Relaxed structures from a DFT study of these cases:
- P in place of one Ni atom 0.3 Å below the Ni/Si-terminated NiSi(111) surface; axes b < a < c
- P in place of one Ni atom 0.5 Å below the Ni/Si-terminated NiSi(111) surface; axes b < a < c
- P in place of one Ni atom 1.7 Å below the Ni/Si-terminated NiSi(111) surface; axes b < a < c
- P in place of one Ni atom 4.0 Å below the Ni/Si-terminated NiSi(111) surface; axes b < a < c

They can include metastable forms, forms that only their symmetry keeps from distorting, and reference structures, such as a clean host or a free molecule. Many lattices were held, and may come from another functional. Learned potentials proposed many of the starting structures, and made any amorphous part.

A slab (35 Ni, 1 P and 40 Si atoms), relaxed in rev-vdW-DF2 with the first 26 atoms held:
76
Lattice="10.154 0 0 -0.47 7.5943 0 0 0 24.3" pbc="T T F"
Si 8.977 0.833 5.5
Si 3.665 4.63 5.5
Ni 1.128 0.699 5.714
Ni 5.97 4.496 5.714
Si 5.958 2.223 5.849
Si 0.646 6.02 5.849
Si 3.379 1.497 5.925
Si 8.221 5.294 5.925
Ni 8.209 3.022 6.06
Ni 2.897 6.819 6.06
Si 0.36 2.887 6.274
Si 5.202 6.684 6.274
Ni 7.278 0.711 7.01
Ni 1.966 4.508 7.01
Ni 4.285 3.147 7.279
Ni 9.127 6.944 7.279
Si 1.049 0.97 8.015
Si 5.891 4.768 8.015
Ni 3.354 0.836 8.229
Ni 8.196 4.633 8.229
Si 5.605 1.635 8.44
Si 8.184 2.361 8.365
Si 0.293 5.432 8.44
Si 2.872 6.158 8.365
Ni 0.281 3.159 8.575
Ni 5.123 6.956 8.575
Si 2.586 3.024 8.77
Si 7.43 6.824 8.782
Ni 9.496 0.857 9.561
Ni 4.194 4.655 9.56
Ni 6.501 3.285 9.801
Ni 1.193 7.092 9.8
Si 3.252 1.138 10.52
Si 8.101 4.932 10.51
Ni 5.564 1.006 10.75
Ni 0.265 4.805 10.755
Si 0.221 2.536 10.871
Si 5.075 6.339 10.868
Si 7.794 1.772 11.024
Si 2.508 5.586 10.977
Ni 2.473 3.307 11.086
Ni 7.338 7.105 11.118
Si 4.786 3.155 11.316
Si 9.648 6.961 11.303
Ni 1.542 1.022 12.014
Ni 6.375 4.802 11.985
Ni 8.689 3.474 12.273
Ni 3.398 7.279 12.311
Si 5.459 1.32 13.09
Si 0.108 5.082 13.097
Ni 2.426 4.937 13.268
Si 10.02 1.928 13.403
Si 2.398 2.673 13.421
Si 4.661 5.671 13.374
Si 7.207 6.448 13.41
Ni 7.776 1.158 13.452
Ni 4.677 3.433 13.619
Ni 9.474 7.239 13.568
Si 6.967 3.376 13.786
Si 1.658 7.141 13.781
Ni 8.502 4.986 14.641
Ni 3.723 1.248 14.686
Ni 5.389 7.358 14.693
Ni 0.597 3.592 14.856
Ni 9.805 1.287 15.611
Ni 4.473 5.127 15.611
Si 2.099 5.176 15.651
Si 7.618 0.631 15.947
Si 1.906 2.129 15.941
Si 4.816 2.932 15.916
Si 8.422 3.082 15.854
Si 6.669 5.749 15.916
Si 9.447 6.615 15.908
Ni 1.368 7.459 15.979
Si 3.607 7.116 16.23
P 6.695 2.34 17.182

A slab (35 Ni, 1 P and 40 Si atoms), relaxed in rev-vdW-DF2 with the first 26 atoms held:
76
Lattice="10.154 0 0 -0.47 7.5943 0 0 0 24.3" pbc="T T F"
Si 8.977 0.833 5.5
Si 3.665 4.63 5.5
Ni 1.128 0.699 5.714
Ni 5.97 4.496 5.714
Si 5.958 2.223 5.849
Si 0.646 6.02 5.849
Si 3.379 1.497 5.925
Si 8.221 5.294 5.925
Ni 8.209 3.022 6.06
Ni 2.897 6.819 6.06
Si 0.36 2.887 6.274
Si 5.202 6.684 6.274
Ni 7.278 0.711 7.01
Ni 1.966 4.508 7.01
Ni 4.285 3.147 7.279
Ni 9.127 6.944 7.279
Si 1.049 0.97 8.015
Si 5.891 4.768 8.015
Ni 3.354 0.836 8.229
Ni 8.196 4.633 8.229
Si 5.605 1.635 8.44
Si 8.184 2.361 8.365
Si 0.293 5.432 8.44
Si 2.872 6.158 8.365
Ni 0.281 3.159 8.575
Ni 5.123 6.956 8.575
Si 2.584 3.022 8.773
Si 7.428 6.813 8.77
Ni 9.504 0.857 9.546
Ni 4.19 4.647 9.554
Ni 6.484 3.288 9.807
Ni 1.181 7.096 9.806
Si 3.237 1.14 10.527
Si 8.079 4.927 10.522
Ni 5.557 0.998 10.757
Ni 0.248 4.808 10.757
Si 7.811 1.776 10.938
Si 0.216 2.532 10.889
Si 2.504 5.579 10.941
Si 5.07 6.314 10.89
Ni 2.464 3.306 11.088
Ni 7.312 7.089 11.073
Si 4.779 3.172 11.334
Si 9.628 6.985 11.322
Ni 1.53 1.021 12.042
Ni 6.376 4.789 12.054
Ni 8.685 3.461 12.274
Ni 3.386 7.262 12.278
Si 5.434 1.295 13.087
Si 0.131 5.096 13.073
Ni 7.745 1.095 13.183
Ni 2.428 4.957 13.221
Si 2.406 2.682 13.428
Si 7.246 6.441 13.385
Si 9.992 1.968 13.479
Si 4.67 5.722 13.465
Ni 4.688 3.456 13.649
Ni 9.505 7.29 13.629
Si 7.002 3.274 13.837
Si 1.696 7.16 13.798
Ni 3.761 1.227 14.636
Ni 8.574 5.024 14.566
Ni 0.72 3.625 14.817
Ni 5.525 7.39 14.83
Si 7.717 1.009 15.566
Si 2.216 5.21 15.617
Ni 4.613 5.22 15.72
Ni 9.91 1.44 15.762
Si 2.003 2.177 16.043
Si 4.378 3.04 16
Si 8.099 3.309 16.016
Si 6.933 5.905 16.001
Si 9.391 6.735 15.976
Ni 1.411 7.465 15.997
Si 3.664 7.202 16.296
P 6.174 4.046 17.29

A slab (35 Ni, 1 P and 40 Si atoms), relaxed in rev-vdW-DF2 with the first 26 atoms held:
76
Lattice="10.154 0 0 -0.47 7.5943 0 0 0 24.3" pbc="T T F"
Si 8.977 0.833 5.5
Si 3.665 4.63 5.5
Ni 1.128 0.699 5.714
Ni 5.97 4.496 5.714
Si 5.958 2.223 5.849
Si 0.646 6.02 5.849
Si 3.379 1.497 5.925
Si 8.221 5.294 5.925
Ni 8.209 3.022 6.06
Ni 2.897 6.819 6.06
Si 0.36 2.887 6.274
Si 5.202 6.684 6.274
Ni 7.278 0.711 7.01
Ni 1.966 4.508 7.01
Ni 4.285 3.147 7.279
Ni 9.127 6.944 7.279
Si 1.049 0.97 8.015
Si 5.891 4.768 8.015
Ni 3.354 0.836 8.229
Ni 8.196 4.633 8.229
Si 5.605 1.635 8.44
Si 8.184 2.361 8.365
Si 0.293 5.432 8.44
Si 2.872 6.158 8.365
Ni 0.281 3.159 8.575
Ni 5.123 6.956 8.575
Si 2.585 3.025 8.769
Si 7.43 6.823 8.783
Ni 9.505 0.855 9.558
Ni 4.197 4.653 9.553
Ni 6.509 3.292 9.798
Ni 1.183 7.095 9.803
Si 3.24 1.141 10.521
Si 8.102 4.927 10.524
Ni 5.565 1.008 10.721
Ni 0.263 4.801 10.769
Si 0.218 2.522 10.92
Si 2.509 5.583 10.94
Si 5.067 6.337 10.874
Si 7.813 1.772 10.993
Ni 2.472 3.305 11.08
Ni 7.325 7.1 11.109
Si 4.794 3.174 11.298
Si 9.642 6.975 11.327
Ni 1.547 1.024 12.05
Ni 6.377 4.825 12.009
Ni 8.703 3.464 12.284
Ni 3.391 7.266 12.269
Si 5.482 1.311 13.024
Si 0.111 5.093 13.108
Ni 2.42 4.944 13.207
Ni 7.773 1.184 13.338
Si 2.409 2.679 13.414
Si 7.291 6.471 13.418
Si 4.669 5.735 13.45
Si 10.006 1.955 13.574
Ni 4.687 3.474 13.578
Ni 9.513 7.285 13.621
Si 7.014 3.399 13.78
Si 1.692 7.129 13.795
Ni 3.776 1.185 14.508
Ni 8.631 5.047 14.713
Ni 5.546 7.413 14.771
Ni 0.807 3.611 14.889
Si 2.304 5.228 15.6
Ni 4.67 5.192 15.699
Si 7.024 1.489 15.832
Si 4.586 2.96 15.948
Si 6.925 5.997 15.95
Si 9.423 7.209 15.947
Si 2.188 2.134 16.029
Ni 6.773 3.732 15.963
Ni 1.539 7.463 15.991
Si 9.12 3.168 16.086
Si 3.762 7.201 16.273
P 8.776 1.23 17.237

A slab (35 Ni, 1 P and 40 Si atoms), relaxed in rev-vdW-DF2 with the first 26 atoms held:
76
Lattice="10.154 0 0 -0.47 7.5943 0 0 0 24.3" pbc="T T F"
Si 8.977 0.833 5.5
Si 3.665 4.63 5.5
Ni 1.128 0.699 5.714
Ni 5.97 4.496 5.714
Si 5.958 2.223 5.849
Si 0.646 6.02 5.849
Si 3.379 1.497 5.925
Si 8.221 5.294 5.925
Ni 8.209 3.022 6.06
Ni 2.897 6.819 6.06
Si 0.36 2.887 6.274
Si 5.202 6.684 6.274
Ni 7.278 0.711 7.01
Ni 1.966 4.508 7.01
Ni 4.285 3.147 7.279
Ni 9.127 6.944 7.279
Si 1.049 0.97 8.015
Si 5.891 4.768 8.015
Ni 3.354 0.836 8.229
Ni 8.196 4.633 8.229
Si 5.605 1.635 8.44
Si 8.184 2.361 8.365
Si 0.293 5.432 8.44
Si 2.872 6.158 8.365
Ni 0.281 3.159 8.575
Ni 5.123 6.956 8.575
Si 2.585 3.019 8.769
Si 7.427 6.82 8.778
Ni 4.19 4.653 9.544
Ni 9.502 0.855 9.559
Ni 6.495 3.294 9.795
Ni 1.175 7.095 9.799
Si 3.238 1.133 10.522
Si 8.088 4.926 10.53
Ni 5.558 1.001 10.748
Ni 0.249 4.802 10.752
Si 0.217 2.527 10.899
Si 2.501 5.583 10.935
Si 5.067 6.324 10.879
Si 7.807 1.779 10.966
Ni 2.47 3.303 11.077
Ni 7.316 7.098 11.099
Si 4.787 3.177 11.301
Si 9.632 6.98 11.331
Ni 1.541 1.024 12.045
Ni 6.375 4.805 12.03
Ni 8.701 3.45 12.289
Ni 3.384 7.263 12.285
Si 5.458 1.298 13.07
Si 0.114 5.126 13.07
Ni 2.436 4.958 13.202
Ni 7.76 1.141 13.265
Si 2.424 2.678 13.397
Si 7.299 6.436 13.418
Si 10.002 1.946 13.516
Si 4.68 5.73 13.456
Ni 4.681 3.472 13.591
Ni 9.535 7.284 13.649
Si 7.012 3.373 13.819
Si 1.695 7.14 13.807
Ni 3.774 1.236 14.615
Ni 8.607 4.942 14.627
Ni 0.773 3.642 14.757
Ni 5.541 7.388 14.807
Si 7.36 1.415 15.641
Si 2.25 5.212 15.597
Ni 4.675 5.195 15.725
Si 9.514 0.03 15.886
Si 6.983 5.941 15.935
Si 2.18 2.302 16.023
Si 4.686 2.961 15.955
Ni 1.392 7.497 15.994
Si 9.324 2.879 16.149
Ni 6.926 3.618 16.081
Si 3.65 7.176 16.246
P 0.604 1.315 17.447

A slab (35 Ni, 1 P and 40 Si atoms), relaxed in rev-vdW-DF2 with the first 26 atoms held:
76
Lattice="10.154 0 0 -0.47 7.5943 0 0 0 24.3" pbc="T T F"
Si 8.977 0.833 5.5
Si 3.665 4.63 5.5
Ni 1.128 0.699 5.714
Ni 5.97 4.496 5.714
Si 5.958 2.223 5.849
Si 0.646 6.02 5.849
Si 3.379 1.497 5.925
Si 8.221 5.294 5.925
Ni 8.209 3.022 6.06
Ni 2.897 6.819 6.06
Si 0.36 2.887 6.274
Si 5.202 6.684 6.274
Ni 7.278 0.711 7.01
Ni 1.966 4.508 7.01
Ni 4.285 3.147 7.279
Ni 9.127 6.944 7.279
Si 1.049 0.97 8.015
Si 5.891 4.768 8.015
Ni 3.354 0.836 8.229
Ni 8.196 4.633 8.229
Si 5.605 1.635 8.44
Si 8.184 2.361 8.365
Si 0.293 5.432 8.44
Si 2.872 6.158 8.365
Ni 0.281 3.159 8.575
Ni 5.123 6.956 8.575
Si 2.584 3.021 8.778
Si 7.426 6.818 8.772
Ni 9.504 0.858 9.54
Ni 4.19 4.642 9.548
Ni 6.477 3.289 9.805
Ni 1.194 7.102 9.799
Si 3.255 1.142 10.534
Si 8.063 4.931 10.517
Ni 0.234 4.799 10.722
Ni 5.57 1.007 10.802
Si 7.816 1.781 10.925
Si 0.223 2.523 10.895
Si 2.488 5.56 10.945
Si 5.046 6.323 10.889
Ni 2.453 3.304 11.099
Ni 7.314 7.092 11.089
Si 4.771 3.175 11.339
Si 9.641 6.982 11.281
Ni 6.349 4.805 12.028
Ni 1.563 1.051 12.084
Ni 8.682 3.47 12.262
Ni 3.362 7.238 12.262
Si 0.141 5.091 13.043
Ni 7.659 1.131 13.161
Si 5.267 1.252 13.198
Ni 2.453 4.96 13.265
Si 7.246 6.452 13.396
Si 9.934 1.956 13.467
Si 2.509 2.661 13.478
Si 4.674 5.749 13.514
Ni 9.466 7.28 13.529
Ni 4.69 3.464 13.64
Si 6.99 3.295 13.763
Si 1.651 7.163 13.788
Ni 8.596 4.985 14.571
Ni 0.667 3.654 14.826
Ni 5.604 7.373 14.842
Si 7.629 1.339 15.555
Si 2.167 5.27 15.593
Ni 10.002 1.341 15.687
Ni 4.621 5.137 15.8
Si 2.065 2.202 15.921
Ni 6.719 3.563 15.939
Si 6.902 5.85 15.949
Si 9.544 6.683 15.875
P 4.339 0.577 16.009
Si 4.418 2.896 15.961
Ni 1.591 7.505 16.008
Si 8.992 3.344 16.263
Si 3.425 6.409 17.378

A slab (35 Ni, 1 P and 40 Si atoms), relaxed in rev-vdW-DF2 with the first 26 atoms held:
76
Lattice="10.154 0 0 -0.47 7.5943 0 0 0 24.3" pbc="T T F"
Si 8.977 0.833 5.5
Si 3.665 4.63 5.5
Ni 1.128 0.699 5.714
Ni 5.97 4.496 5.714
Si 5.958 2.223 5.849
Si 0.646 6.02 5.849
Si 3.379 1.497 5.925
Si 8.221 5.294 5.925
Ni 8.209 3.022 6.06
Ni 2.897 6.819 6.06
Si 0.36 2.887 6.274
Si 5.202 6.684 6.274
Ni 7.278 0.711 7.01
Ni 1.966 4.508 7.01
Ni 4.285 3.147 7.279
Ni 9.127 6.944 7.279
Si 1.049 0.97 8.015
Si 5.891 4.768 8.015
Ni 3.354 0.836 8.229
Ni 8.196 4.633 8.229
Si 5.605 1.635 8.44
Si 8.184 2.361 8.365
Si 0.293 5.432 8.44
Si 2.872 6.158 8.365
Ni 0.281 3.159 8.575
Ni 5.123 6.956 8.575
Si 2.583 3.021 8.775
Si 7.428 6.821 8.775
Ni 4.196 4.631 9.545
Ni 9.504 0.853 9.556
Ni 6.495 3.294 9.822
Ni 1.18 7.093 9.812
Si 3.229 1.136 10.522
Si 8.081 4.94 10.524
Ni 5.544 1.004 10.723
Ni 0.247 4.798 10.746
Si 0.227 2.522 10.893
Si 2.501 5.553 10.92
Si 5.068 6.311 10.871
Si 7.82 1.777 10.956
Ni 2.479 3.293 11.103
Ni 7.313 7.103 11.101
Si 4.796 3.196 11.349
Si 9.636 6.979 11.333
Ni 1.551 1.026 12.076
Ni 6.381 4.836 12.065
Ni 3.373 7.225 12.228
Ni 8.699 3.469 12.274
Si 5.494 1.227 13.003
Si 0.149 5.07 13.075
Ni 2.474 4.947 13.244
Ni 7.766 1.161 13.276
Si 2.393 2.687 13.443
Si 7.28 6.482 13.425
Si 10.002 1.984 13.499
Si 4.69 5.793 13.511
Ni 4.724 3.491 13.649
Ni 9.519 7.281 13.62
Si 7.024 3.343 13.818
Si 1.664 7.091 13.769
Ni 8.61 4.979 14.562
P 4.023 1.574 14.812
Ni 0.801 3.634 14.9
Ni 5.596 7.46 14.887
Si 2.304 5.267 15.629
Si 7.597 1.438 15.669
Ni 9.956 1.395 15.716
Ni 4.649 5.298 15.775
Ni 6.73 3.666 16.016
Si 6.961 5.954 16.022
Si 9.316 6.747 16.012
Ni 1.379 7.427 15.996
Si 1.987 2.173 16.259
Si 9.021 3.424 16.303
Si 4.485 3.17 16.44
Si 3.644 7.228 16.51

A slab (35 Ni, 1 P and 40 Si atoms), relaxed in rev-vdW-DF2 with the first 26 atoms held:
76
Lattice="10.154 0 0 -0.47 7.5943 0 0 0 24.3" pbc="T T F"
Si 8.977 0.833 5.5
Si 3.665 4.63 5.5
Ni 1.128 0.699 5.714
Ni 5.97 4.496 5.714
Si 5.958 2.223 5.849
Si 0.646 6.02 5.849
Si 3.379 1.497 5.925
Si 8.221 5.294 5.925
Ni 8.209 3.022 6.06
Ni 2.897 6.819 6.06
Si 0.36 2.887 6.274
Si 5.202 6.684 6.274
Ni 7.278 0.711 7.01
Ni 1.966 4.508 7.01
Ni 4.285 3.147 7.279
Ni 9.127 6.944 7.279
Si 1.049 0.97 8.015
Si 5.891 4.768 8.015
Ni 3.354 0.836 8.229
Ni 8.196 4.633 8.229
Si 5.605 1.635 8.44
Si 8.184 2.361 8.365
Si 0.293 5.432 8.44
Si 2.872 6.158 8.365
Ni 0.281 3.159 8.575
Ni 5.123 6.956 8.575
Si 2.582 3.024 8.772
Si 7.427 6.819 8.775
Ni 9.505 0.853 9.549
Ni 4.191 4.643 9.55
Ni 6.485 3.295 9.8
Ni 1.192 7.096 9.815
Si 3.249 1.147 10.522
Si 8.067 4.94 10.519
Ni 0.235 4.796 10.735
Ni 5.569 1.014 10.785
Si 7.815 1.781 10.925
Si 0.224 2.519 10.898
Si 5.05 6.331 10.877
Si 2.488 5.55 10.951
Ni 2.454 3.299 11.092
Ni 7.31 7.094 11.099
Si 4.781 3.18 11.323
Si 9.64 6.976 11.315
Ni 6.354 4.831 12.044
Ni 1.564 1.035 12.077
Ni 3.35 7.247 12.246
Ni 8.687 3.466 12.255
Si 0.165 5.064 13.065
Ni 7.661 1.125 13.168
Si 5.272 1.272 13.154
Ni 2.465 4.937 13.279
Si 7.261 6.466 13.426
Si 9.94 1.941 13.471
Si 2.524 2.639 13.451
Si 4.673 5.795 13.466
Ni 4.7 3.495 13.605
Ni 9.51 7.264 13.588
Si 7 3.305 13.764
Si 1.678 7.141 13.793
Ni 8.591 4.953 14.516
Ni 0.694 3.592 14.846
Ni 5.557 7.427 14.862
Si 7.674 1.363 15.503
Ni 9.933 1.359 15.737
Si 2.15 5.204 15.671
Ni 4.565 5.213 15.705
Si 2.085 2.017 15.834
Si 4.291 2.983 15.844
Ni 6.667 3.572 15.95
Si 6.914 5.828 16.017
Si 9.291 6.689 15.974
Ni 1.371 7.388 15.987
Si 3.612 7.226 16.228
Si 8.99 3.425 16.281
P 5.68 1.359 16.777

A slab (35 Ni, 1 P and 40 Si atoms), relaxed in rev-vdW-DF2 with the first 26 atoms held:
76
Lattice="10.154 0 0 -0.47 7.5943 0 0 0 24.3" pbc="T T F"
Si 8.977 0.833 5.5
Si 3.665 4.63 5.5
Ni 1.128 0.699 5.714
Ni 5.97 4.496 5.714
Si 5.958 2.223 5.849
Si 0.646 6.02 5.849
Si 3.379 1.497 5.925
Si 8.221 5.294 5.925
Ni 8.209 3.022 6.06
Ni 2.897 6.819 6.06
Si 0.36 2.887 6.274
Si 5.202 6.684 6.274
Ni 7.278 0.711 7.01
Ni 1.966 4.508 7.01
Ni 4.285 3.147 7.279
Ni 9.127 6.944 7.279
Si 1.049 0.97 8.015
Si 5.891 4.768 8.015
Ni 3.354 0.836 8.229
Ni 8.196 4.633 8.229
Si 5.605 1.635 8.44
Si 8.184 2.361 8.365
Si 0.293 5.432 8.44
Si 2.872 6.158 8.365
Ni 0.281 3.159 8.575
Ni 5.123 6.956 8.575
Si 2.603 3.041 8.792
Si 7.416 6.812 8.774
Ni 9.498 0.792 9.531
Ni 4.197 4.67 9.575
Ni 6.507 3.305 9.797
Ni 1.18 7.086 9.828
Si 3.282 1.139 10.525
Si 8.04 4.958 10.503
Si 0.494 2.357 10.719
Ni 5.589 1.038 10.762
Si 7.824 1.726 10.854
Ni 0.211 4.723 10.877
Si 5.047 6.376 10.886
Si 2.506 5.601 10.99
Ni 2.53 3.326 11.143
Ni 7.359 7.087 11.153
Si 4.836 3.206 11.343
Si 9.67 6.937 11.372
Ni 6.321 4.897 12.031
Ni 1.647 0.985 12.114
P 8.958 3.191 12.227
Ni 3.43 7.302 12.305
Si 5.562 1.335 13.085
Ni 7.844 1.178 13.286
Ni 2.52 4.965 13.284
Si 0.23 5.132 13.262
Si 2.533 2.703 13.465
Si 4.725 5.821 13.522
Si 7.32 6.454 13.477
Si 0.078 1.908 13.637
Ni 4.797 3.515 13.628
Ni 9.569 7.265 13.655
Si 7.166 3.53 13.786
Si 1.787 7.152 13.88
Ni 3.874 1.222 14.584
Ni 8.693 5.118 14.836
Ni 5.67 7.476 14.884
Ni 0.877 3.655 14.97
Si 7.693 1.463 15.63
Ni 4.731 5.227 15.746
Si 2.37 5.253 15.706
Ni -0.071 1.457 15.859
Si 4.619 2.989 15.981
Ni 6.817 3.677 15.996
Si 2.251 2.159 16.095
Si 6.941 6.011 16.089
Si 9.487 6.855 16.098
Ni 1.54 7.482 16.071
Si 9.093 3.424 16.346
Si 3.8 7.239 16.332
